Relaxed surfaces of Ti5Ta (P-62m)

Miller indices refer to the conventional cell with roughly a = 5.1 Å, c = 4.7 Å. A slab's termination, or an adsorbate's site, needn't be the most stable one. Unless it was free, the lattice is the bulk crystal's, which may come from another functional.

A (11-21) slab with O added as an adsorbate (OTa4Ti20), relaxed in r2SCAN with the first 12 atoms held:
25
Lattice="6.9196 0 0 1.3356 6.7895 0 0 0 21.9775" pbc="T T F"
Ti 5.038 2.198 6.302
Ti 3.129 4.519 6.302
Ta 8.185 6.732 6.438
Ti 2.765 0.378 6.685
Ti 0.904 2.64 6.685
Ti 5.968 4.908 6.707
Ti 5.058 0.366 8.433
Ta 3.197 2.629 8.433
Ti 1.336 4.892 8.433
Ti 0.982 0.808 8.795
Ti 6.028 3.074 8.811
Ti 4.179 5.321 8.811
Ti 3.169 0.703 10.709
Ti 1.301 2.973 10.71
Ta 6.336 5.21 10.751
Ti 5.988 1.149 11.082
Ti 4.114 3.387 11.121
Ti 2.281 5.657 11.082
Ta 1.375 1.131 12.741
Ti 6.366 3.38 12.881
Ti 4.545 5.595 12.88
Ti 4.17 1.515 13.22
Ti 2.289 3.804 13.22
Ti 7.386 6.078 13.166
O 4.333 3.566 13.369

A (11-21) slab with O added as an adsorbate (OTa4Ti20), relaxed in r2SCAN with the first 12 atoms held:
25
Lattice="6.9196 0 0 1.3356 6.7895 0 0 0 21.9775" pbc="T T F"
Ti 5.038 2.198 6.302
Ti 3.129 4.519 6.302
Ta 8.185 6.732 6.438
Ti 2.765 0.378 6.685
Ti 0.904 2.64 6.685
Ti 5.968 4.908 6.707
Ti 5.058 0.366 8.433
Ta 3.197 2.629 8.433
Ti 1.336 4.892 8.433
Ti 0.982 0.808 8.795
Ti 6.028 3.074 8.811
Ti 4.179 5.321 8.811
Ti 3.165 0.705 10.676
Ti 1.269 2.965 10.714
Ta 6.306 5.204 10.82
Ti 6.008 1.127 11.074
Ti 4.158 3.337 11.126
Ti 2.298 5.614 11.074
Ta 1.386 1.093 12.692
Ti 4.492 5.674 12.812
Ti 6.427 3.362 12.945
Ti 4.178 1.444 13.195
Ti 7.451 6.056 13.24
Ti 2.334 3.74 13.274
O 7.674 4.373 14.097
